Relaxed structures: P3121 Te(10-10) on Pnnm RuSb2(010)

5 cells of Te(10-10) on 7 of RuSb2(010), with [0001] along [100]; the film is strained by +0.3% and +0.2% in the plane and +0.1% along its normal. The learned potential PET-MAD placed the film on the substrate, for up to three pairs of terminations. DFT then relaxed up to 6 Å on each side of the interface, with the rest of the substrate held and the rest of the film rigid, and the same atoms of each slab alone.

The interface (Ru49Sb98Te90), relaxed in r2SCAN+rVV10:
237
Lattice="0 5.9599 0 -22.4086 0 0 0 0 60.48" pbc="T T F"
Sb -20.809 4.1 7.693
Sb -17.608 4.1 7.693
Sb -14.407 4.1 7.693
Sb -11.205 4.1 7.693
Sb -8.004 4.1 7.693
Sb -4.803 4.1 7.693
Sb -1.602 4.1 7.693
Ru -19.206 5.875 8.832
Ru -16.005 5.875 8.832
Ru -12.804 5.875 8.832
Ru -9.602 5.875 8.832
Ru -6.401 5.875 8.832
Ru -3.2 5.875 8.832
Ru 0.001 5.875 8.832
Sb -20.805 1.877 9.608
Sb -17.604 1.877 9.608
Sb -14.403 1.877 9.608
Sb -11.202 1.877 9.608
Sb -8 1.877 9.608
Sb -4.799 1.877 9.608
Sb -1.598 1.877 9.608
Sb -19.209 4.862 11.136
Sb -16.008 4.862 11.136
Sb -12.807 4.862 11.136
Sb -9.605 4.862 11.136
Sb -6.404 4.862 11.136
Sb -3.203 4.862 11.136
Sb -0.002 4.862 11.136
Ru -20.811 2.97 12.05
Ru -17.61 2.97 12.05
Ru -14.409 2.97 12.05
Ru -11.207 2.97 12.05
Ru -8.006 2.97 12.05
Ru -4.805 2.97 12.05
Ru -1.604 2.97 12.05
Sb -19.207 1.085 13.002
Sb -16.006 1.085 13.002
Sb -12.805 1.085 13.002
Sb -9.604 1.085 13.002
Sb -6.402 1.085 13.002
Sb -3.201 1.085 13.002
Sb 0 1.085 13.002
Sb -20.808 4.065 14.455
Sb -17.607 4.065 14.455
Sb -14.405 4.065 14.455
Sb -11.204 4.065 14.455
Sb -8.003 4.065 14.455
Sb -4.802 4.065 14.455
Sb -1.601 4.065 14.455
Ru -19.207 0 15.403
Ru -16.006 0 15.403
Ru -12.805 0 15.403
Ru -9.604 0 15.403
Ru -6.402 0 15.403
Ru -3.201 0 15.403
Ru 0 0 15.403
Sb -20.808 1.895 16.35
Sb -17.607 1.895 16.35
Sb -14.405 1.895 16.35
Sb -11.204 1.895 16.35
Sb -8.003 1.895 16.35
Sb -4.802 1.895 16.35
Sb -1.601 1.895 16.35
Sb -19.207 4.875 17.803
Sb -16.006 4.875 17.803
Sb -12.805 4.875 17.803
Sb -9.604 4.875 17.803
Sb -6.402 4.875 17.803
Sb -3.201 4.875 17.803
Sb 0 4.875 17.803
Ru -20.808 2.98 18.751
Ru -17.607 2.98 18.751
Ru -14.405 2.98 18.751
Ru -11.204 2.98 18.751
Ru -8.003 2.98 18.751
Ru -4.802 2.98 18.751
Ru -1.601 2.98 18.751
Sb -19.207 1.085 19.699
Sb -16.006 1.085 19.699
Sb -12.805 1.085 19.699
Sb -9.604 1.085 19.699
Sb -6.402 1.085 19.699
Sb -3.201 1.085 19.699
Sb 0 1.085 19.699
Sb -20.808 4.065 21.151
Sb -17.607 4.065 21.151
Sb -14.405 4.065 21.151
Sb -11.204 4.065 21.151
Sb -8.003 4.065 21.151
Sb -4.802 4.065 21.151
Sb -1.601 4.065 21.151
Ru -19.207 0 22.099
Ru -16.006 0 22.099
Ru -12.805 0 22.099
Ru -9.604 0 22.099
Ru -6.402 0 22.099
Ru -3.201 0 22.099
Ru 0 0 22.099
Sb -20.808 1.895 23.047
Sb -17.607 1.895 23.047
Sb -14.405 1.895 23.047
Sb -11.204 1.895 23.047
Sb -8.003 1.895 23.047
Sb -4.802 1.895 23.047
Sb -1.601 1.895 23.047
Sb -19.207 4.875 24.499
Sb -16.006 4.875 24.499
Sb -12.805 4.875 24.499
Sb -9.604 4.875 24.499
Sb -6.402 4.875 24.499
Sb -3.201 4.875 24.499
Sb 0 4.875 24.499
Ru -17.588 2.984 25.388
Ru -8.014 2.98 25.394
Ru -20.795 2.989 25.475
Ru -14.379 2.988 25.486
Ru -11.226 2.99 25.478
Ru -4.813 2.987 25.462
Ru -1.598 2.99 25.529
Sb -22.379 1.089 26.433
Sb -19.161 1.096 26.351
Sb -15.992 1.097 26.369
Sb -12.806 1.087 26.425
Sb -9.607 1.092 26.356
Sb -6.434 1.095 26.389
Sb -3.251 1.08 26.445
Sb -17.553 4.103 27.687
Sb -8.045 4.103 27.699
Sb -4.938 4.097 27.838
Sb -20.675 4.173 27.813
Sb -11.194 4.183 27.829
Sb -14.417 4.156 27.865
Sb -1.598 4.245 27.968
Ru -18.98 0.081 28.718
Ru -9.546 0.058 28.733
Ru -16.074 0.057 28.757
Ru -6.617 0.068 28.771
Ru -22.086 0.027 28.91
Ru -12.807 0.01 28.913
Ru -3.514 5.938 28.909
Sb -1.631 1.679 29.479
Sb -20.605 1.932 29.599
Sb -11.177 1.889 29.583
Sb -14.463 1.875 29.66
Sb -17.55 2.075 29.659
Sb -8.083 2.064 29.674
Sb -4.975 1.925 29.751
Te -17.462 5.092 30.895
Te -8.108 5.072 30.883
Te -3.799 4.79 31.235
Te -12.806 4.807 31.279
Te -22.084 4.888 31.258
Te -10.525 2.384 32.336
Te -19.787 2.486 32.298
Te -1.785 2.604 32.262
Te -15.093 2.757 32.316
Te -6.129 2.679 32.563
Te -16.874 0.748 33.223
Te -12.377 0.614 33.427
Te -21.557 0.663 33.424
Te -7.802 0.672 33.383
Te -3.423 0.63 33.45
Te -5.751 4.606 35.116
Te -14.677 4.668 35.145
Te -19.18 4.638 35.198
Te -10.226 4.631 35.182
Te -1.288 4.661 35.172
Te -21.881 2.643 36.224
Te -17.4 2.643 36.224
Te -12.918 2.643 36.224
Te -8.436 2.643 36.224
Te -3.954 2.643 36.224
Te -19.15 0.651 37.251
Te -14.668 0.651 37.251
Te -10.187 0.651 37.251
Te -5.705 0.651 37.251
Te -1.223 0.651 37.251
Te -21.405 4.629 39.071
Te -16.924 4.629 39.071
Te -12.442 4.629 39.071
Te -7.96 4.629 39.071
Te -3.478 4.629 39.071
Te -19.641 2.643 40.095
Te -15.159 2.643 40.095
Te -10.677 2.643 40.095
Te -6.195 2.643 40.095
Te -1.714 2.643 40.095
Te -21.391 0.651 41.122
Te -16.909 0.651 41.122
Te -12.427 0.651 41.122
Te -7.946 0.651 41.122
Te -3.464 0.651 41.122
Te -19.165 4.629 42.942
Te -14.683 4.629 42.942
Te -10.201 4.629 42.942
Te -5.719 4.629 42.942
Te -1.238 4.629 42.942
Te -21.881 2.643 43.966
Te -17.4 2.643 43.966
Te -12.918 2.643 43.966
Te -8.436 2.643 43.966
Te -3.954 2.643 43.966
Te -19.15 0.651 44.993
Te -14.668 0.651 44.993
Te -10.187 0.651 44.993
Te -5.705 0.651 44.993
Te -1.223 0.651 44.993
Te -21.405 4.629 46.813
Te -16.924 4.629 46.813
Te -12.442 4.629 46.813
Te -7.96 4.629 46.813
Te -3.478 4.629 46.813
Te -19.641 2.643 47.837
Te -15.159 2.643 47.837
Te -10.677 2.643 47.837
Te -6.195 2.643 47.837
Te -1.714 2.643 47.837
Te -21.393 0.643 48.849
Te -16.911 0.643 48.849
Te -12.429 0.643 48.849
Te -7.947 0.643 48.849
Te -3.466 0.643 48.849
Te -19.158 4.558 50.735
Te -14.676 4.558 50.735
Te -10.194 4.558 50.735
Te -5.713 4.558 50.735
Te -1.231 4.558 50.735
Te -21.887 2.582 51.839
Te -17.405 2.582 51.839
Te -12.924 2.582 51.839
Te -8.442 2.582 51.839
Te -3.96 2.582 51.839
Te -19.087 0.568 52.751
Te -14.606 0.568 52.751
Te -10.124 0.568 52.751
Te -5.642 0.568 52.751
Te -1.161 0.568 52.751

The strained slab of P3121 Te(10-10) alone (Te90), relaxed in r2SCAN+rVV10:
90
Lattice="0 5.9599 0 -22.4086 0 0 0 0 34.56" pbc="T T F"
Te -21.293 4.676 6.605
Te -16.811 4.676 6.606
Te -12.33 4.675 6.606
Te -7.848 4.676 6.605
Te -3.367 4.677 6.605
Te -19.595 2.664 7.543
Te -15.113 2.664 7.545
Te -10.631 2.663 7.544
Te -6.15 2.664 7.543
Te -1.669 2.665 7.543
Te -21.356 0.68 8.603
Te -16.874 0.679 8.604
Te -12.392 0.679 8.604
Te -7.91 0.679 8.604
Te -3.429 0.68 8.603
Te -19.125 4.608 10.465
Te -14.643 4.608 10.465
Te -10.161 4.608 10.465
Te -5.679 4.608 10.465
Te -1.197 4.608 10.465
Te -21.85 2.614 11.479
Te -17.369 2.614 11.479
Te -12.887 2.614 11.479
Te -8.405 2.614 11.479
Te -3.923 2.614 11.479
Te -19.119 0.622 12.507
Te -14.637 0.622 12.507
Te -10.155 0.622 12.507
Te -5.674 0.622 12.507
Te -1.192 0.622 12.507
Te -21.374 4.6 14.326
Te -16.893 4.6 14.326
Te -12.411 4.6 14.326
Te -7.929 4.6 14.326
Te -3.447 4.6 14.326
Te -19.61 2.614 15.35
Te -15.128 2.614 15.35
Te -10.646 2.614 15.35
Te -6.164 2.614 15.35
Te -1.683 2.614 15.35
Te -21.36 0.622 16.378
Te -16.878 0.622 16.378
Te -12.396 0.622 16.378
Te -7.915 0.622 16.378
Te -3.433 0.622 16.378
Te -19.134 4.6 18.197
Te -14.652 4.6 18.197
Te -10.17 4.6 18.197
Te -5.688 4.6 18.197
Te -1.207 4.6 18.197
Te -21.85 2.614 19.221
Te -17.369 2.614 19.221
Te -12.887 2.614 19.221
Te -8.405 2.614 19.221
Te -3.923 2.614 19.221
Te -19.119 0.622 20.249
Te -14.637 0.622 20.249
Te -10.155 0.622 20.249
Te -5.674 0.622 20.249
Te -1.192 0.622 20.249
Te -21.374 4.6 22.068
Te -16.893 4.6 22.068
Te -12.411 4.6 22.068
Te -7.929 4.6 22.068
Te -3.447 4.6 22.068
Te -19.61 2.614 23.092
Te -15.128 2.614 23.092
Te -10.646 2.614 23.092
Te -6.164 2.614 23.092
Te -1.683 2.614 23.092
Te -21.362 0.614 24.104
Te -16.88 0.614 24.104
Te -12.398 0.614 24.104
Te -7.916 0.614 24.104
Te -3.435 0.614 24.104
Te -19.127 4.529 25.99
Te -14.645 4.529 25.99
Te -10.163 4.529 25.99
Te -5.682 4.529 25.99
Te -1.2 4.529 25.99
Te -21.856 2.553 27.094
Te -17.374 2.553 27.094
Te -12.893 2.553 27.094
Te -8.411 2.553 27.094
Te -3.929 2.553 27.094
Te -19.056 0.539 28.006
Te -14.575 0.539 28.006
Te -10.093 0.539 28.006
Te -5.611 0.539 28.006
Te -1.129 0.539 28.006
